Relaxed structures: Fm-3m LaTe(100) on Pm-3n Nb3Ge(100)

5 cells of LaTe(100) on 4 of Nb3Ge(100), with [031] along [010]; the film is strained by +0.4% and +0.4% in the plane and +0.1% along its normal. The learned potential PET-MAD placed the film on the substrate, for up to three pairs of terminations. DFT then relaxed up to 6 Å on each side of the interface, with the rest of the substrate held and the rest of the film rigid, and the same atoms of each slab alone.

The interface (20 Ge, 20 La, 60 Nb and 20 Te atoms), relaxed in r2SCAN+rVV10:
120
Lattice="10.2672 0 0 0 10.2672 0 0 0 38.4" pbc="T T F"
Nb 5.125 2.557 7.176
Nb 10.258 2.557 7.176
Nb 5.125 7.691 7.176
Nb 10.258 7.691 7.176
Nb 2.564 1.328 8.445
Nb 7.697 1.328 8.445
Nb 2.565 3.801 8.435
Nb 7.699 3.801 8.435
Ge 5.128 5.129 8.389
Ge 10.262 5.129 8.389
Nb 2.564 6.461 8.445
Nb 7.697 6.461 8.445
Nb 2.565 8.935 8.435
Nb 7.699 8.935 8.435
Ge 5.128 10.262 8.389
Ge 10.262 10.262 8.389
Nb 0.004 2.564 9.572
Nb 5.138 2.564 9.572
Nb 0.004 7.698 9.572
Nb 5.138 7.698 9.572
Nb 1.292 5.132 10.921
Nb 3.844 5.132 10.924
Nb 6.425 5.132 10.921
Nb 8.978 5.132 10.924
Nb 1.292 10.265 10.921
Nb 3.844 10.265 10.924
Nb 6.425 10.265 10.921
Nb 8.978 10.265 10.924
Ge 2.57 2.565 11.01
Ge 7.703 2.565 11.01
Ge 2.57 7.698 11.01
Ge 7.703 7.698 11.01
Nb 0.003 2.566 12.21
Nb 5.137 2.566 12.21
Nb 0.003 7.699 12.21
Nb 5.137 7.699 12.21
Ge 0 0 13.509
Ge 5.134 0 13.509
Nb 2.567 1.283 13.509
Nb 7.7 1.283 13.509
Nb 2.567 3.85 13.509
Nb 7.7 3.85 13.509
Ge 0 5.134 13.509
Ge 5.134 5.134 13.509
Nb 2.567 6.417 13.509
Nb 7.7 6.417 13.509
Nb 2.567 8.984 13.509
Nb 7.7 8.984 13.509
Nb 0.014 2.57 14.829
Nb 5.149 2.576 14.828
Nb 0.001 7.696 14.837
Nb 5.134 7.702 14.841
Nb 1.279 0.002 16.039
Nb 3.856 0.016 16.044
Ge 2.577 2.546 16.04
Ge 7.72 2.602 15.993
Nb 1.291 5.116 16.044
Nb 6.442 5.153 16.04
Ge 2.577 7.666 16.028
Nb 8.984 10.253 16.02
Nb 3.857 5.118 16.053
Nb 9.006 5.142 16.089
Ge 7.691 7.701 16.077
Nb 6.417 10.253 16.063
Nb 5.21 2.551 17.531
Nb 10.209 7.691 17.532
Nb 0.08 2.577 17.554
Nb 5.104 7.704 17.558
Nb 7.769 1.277 18.39
Ge 5.179 5.129 18.398
Nb 2.461 9.067 18.42
Ge 5.113 0.006 18.507
Nb 2.701 3.892 18.481
Ge 0.093 5.143 18.479
Ge 10.217 10.247 18.459
Nb 7.817 3.769 18.627
Nb 7.688 6.391 18.622
Nb 7.596 8.942 18.639
Nb 2.654 1.353 18.686
Nb 2.556 6.504 18.746
La 9.78 7.87 20.961
La 0.952 3.607 21.168
Te 4.03 2.522 21.284
La 5.231 5.575 21.296
La 7.245 1.504 21.375
Te 8.253 4.742 21.389
Te 6.637 8.559 21.441
La 3.545 9.584 21.402
Te 2.3 6.593 21.583
Te 0.273 0.574 21.733
La 4.283 2.519 24.611
Te 9.479 7.652 24.605
La 6.41 8.694 24.644
Te 7.385 1.515 24.691
Te 1.217 3.568 24.655
La 8.408 4.591 24.662
Te 5.342 5.599 24.671
La 2.281 6.637 24.724
Te 3.31 9.707 24.724
La 0.221 0.472 24.772
Te 0.206 0.467 27.86
Te 4.313 2.52 27.86
Te 8.419 4.573 27.86
Te 2.259 6.627 27.86
Te 6.366 8.68 27.86
La 7.395 1.492 28.012
La 1.235 3.545 28.012
La 5.341 5.599 28.012
La 9.448 7.652 28.012
La 3.288 9.706 28.012
La 0.213 0.468 30.931
La 4.32 2.522 30.931
La 8.427 4.575 30.931
La 2.267 6.628 30.931
La 6.374 8.682 30.931
Te 7.401 1.494 31.338
Te 1.24 3.548 31.338
Te 5.347 5.601 31.338
Te 9.454 7.655 31.338
Te 3.294 9.708 31.338

The strained slab of Fm-3m LaTe(100) alone (20 La and 20 Te atoms), relaxed in r2SCAN+rVV10:
40
Lattice="10.2672 0 0 0 10.2672 0 0 0 23.04" pbc="T T F"
Te 0.342 0.521 6.456
Te 4.449 2.575 6.456
Te 8.555 4.628 6.456
Te 2.395 6.681 6.456
Te 6.502 8.735 6.456
La 7.529 1.548 6.883
La 1.368 3.602 6.883
La 5.475 5.655 6.883
La 9.582 7.708 6.883
La 3.422 9.762 6.883
La 0.34 0.521 9.779
La 4.447 2.575 9.779
La 8.554 4.628 9.779
La 2.394 6.682 9.779
La 6.501 8.735 9.779
Te 7.527 1.548 10.001
Te 1.367 3.602 10.001
Te 5.474 5.655 10.001
Te 9.581 7.708 10.001
Te 3.421 9.762 10.001
Te 0.343 0.528 13.061
Te 4.45 2.582 13.061
Te 8.556 4.635 13.061
Te 2.396 6.689 13.061
Te 6.503 8.742 13.061
La 7.532 1.554 13.214
La 1.372 3.607 13.214
La 5.478 5.661 13.214
La 9.585 7.714 13.214
La 3.425 9.768 13.214
La 0.35 0.53 16.132
La 4.457 2.583 16.132
La 8.564 4.637 16.132
La 2.404 6.69 16.132
La 6.511 8.744 16.132
Te 7.538 1.556 16.539
Te 1.377 3.61 16.539
Te 5.484 5.663 16.539
Te 9.591 7.717 16.539
Te 3.431 9.77 16.539

The interface (20 Ge, 20 La, 60 Nb and 20 Te atoms), relaxed in r2SCAN+rVV10:
120
Lattice="10.2672 0 0 0 10.2672 0 0 0 38.4" pbc="T T F"
Nb 3.904 0.002 7.491
Nb 9.037 0.002 7.491
Ge 2.569 2.573 7.476
Ge 7.703 2.573 7.476
Nb 1.235 5.131 7.488
Nb 3.904 5.136 7.491
Nb 6.369 5.131 7.488
Nb 9.037 5.136 7.491
Ge 2.569 7.707 7.476
Ge 7.703 7.707 7.476
Nb 1.235 10.265 7.488
Nb 6.369 10.265 7.488
Nb 0.003 2.568 8.469
Nb 5.136 2.568 8.469
Nb 0.003 7.701 8.469
Nb 5.136 7.701 8.469
Nb 2.567 1.281 9.906
Nb 7.701 1.281 9.906
Nb 2.567 3.854 9.907
Nb 7.701 3.854 9.907
Nb 2.567 6.415 9.906
Nb 7.701 6.415 9.906
Nb 2.567 8.987 9.907
Nb 7.701 8.987 9.907
Ge 0 5.132 9.973
Ge 5.134 5.132 9.973
Ge 0 10.265 9.973
Ge 5.134 10.265 9.973
Nb -0.001 2.565 11.158
Nb 5.133 2.565 11.158
Nb -0.001 7.699 11.158
Nb 5.133 7.699 11.158
Nb 1.283 0 12.462
Nb 3.85 0 12.462
Nb 6.417 0 12.462
Nb 8.984 0 12.462
Ge 2.567 2.567 12.462
Ge 7.7 2.567 12.462
Nb 1.283 5.134 12.462
Nb 3.85 5.134 12.462
Nb 6.417 5.134 12.462
Nb 8.984 5.134 12.462
Ge 2.567 7.7 12.462
Ge 7.7 7.7 12.462
Nb 0.005 2.556 13.748
Nb 5.153 2.608 13.82
Nb 5.133 7.716 13.753
Nb 10.26 7.683 13.755
Ge -0.001 10.259 14.946
Ge 5.107 0.043 14.95
Nb 2.563 1.296 14.988
Nb 2.586 3.886 14.979
Ge 0.006 5.11 15.011
Ge 5.149 5.129 14.978
Nb 2.529 6.444 15.028
Nb 2.57 8.98 15.035
Nb 7.687 8.98 15.04
Nb 7.731 1.296 15.062
Nb 7.664 3.832 15.107
Nb 7.71 6.413 15.062
Nb 10.239 7.702 16.327
Nb 5.141 7.761 16.328
Nb 10.223 2.52 16.363
Nb 5.132 2.638 16.65
Ge 2.451 2.565 17.358
Nb 3.902 5.338 17.419
Nb 1.162 10.261 17.434
Nb 6.445 10.262 17.375
Nb 3.789 0.064 17.462
Nb 8.98 5.106 17.52
Ge 7.775 2.524 17.623
Nb 1.288 5.148 17.584
Ge 7.688 7.715 17.587
Ge 2.516 7.79 17.69
Nb 6.413 5.206 18.058
Nb 8.978 10.252 18.109
Nb 10.192 7.351 18.807
Nb 5.114 8.313 18.804
Nb 0.126 2.428 18.909
Nb 4.162 3.534 19.106
La 6.019 1.567 20.206
La 1.735 10.049 20.609
La 3.23 6.198 20.721
La 7.602 7.963 20.829
Te 8.975 0.853 21.011
La 9.357 4.371 20.967
Te 6.176 4.826 20.977
Te 2.132 3.045 21.139
Te 4.647 9.129 21.414
Te 0.376 7.279 21.505
Te 5.486 1.955 24.248
La 8.574 0.911 24.331
Te 9.564 3.998 24.343
La 6.486 5.038 24.307
Te 3.421 6.066 24.304
Te 7.524 8.111 24.329
Te 1.384 10.174 24.311
La 2.386 2.99 24.352
La 0.331 7.082 24.513
La 4.448 9.155 24.482
Te 8.566 0.927 27.546
Te 2.406 2.981 27.546
Te 6.513 5.034 27.546
Te 0.352 7.088 27.546
Te 4.459 9.141 27.546
La 5.488 1.953 27.699
La 9.595 4.006 27.699
La 3.435 6.06 27.699
La 7.541 8.113 27.699
La 1.381 10.167 27.699
La 8.574 0.929 30.617
La 2.413 2.982 30.617
La 6.52 5.036 30.617
La 0.36 7.089 30.617
La 4.467 9.143 30.617
Te 5.494 1.955 31.024
Te 9.601 4.009 31.024
Te 3.441 6.062 31.024
Te 7.547 8.116 31.024
Te 1.387 10.169 31.024
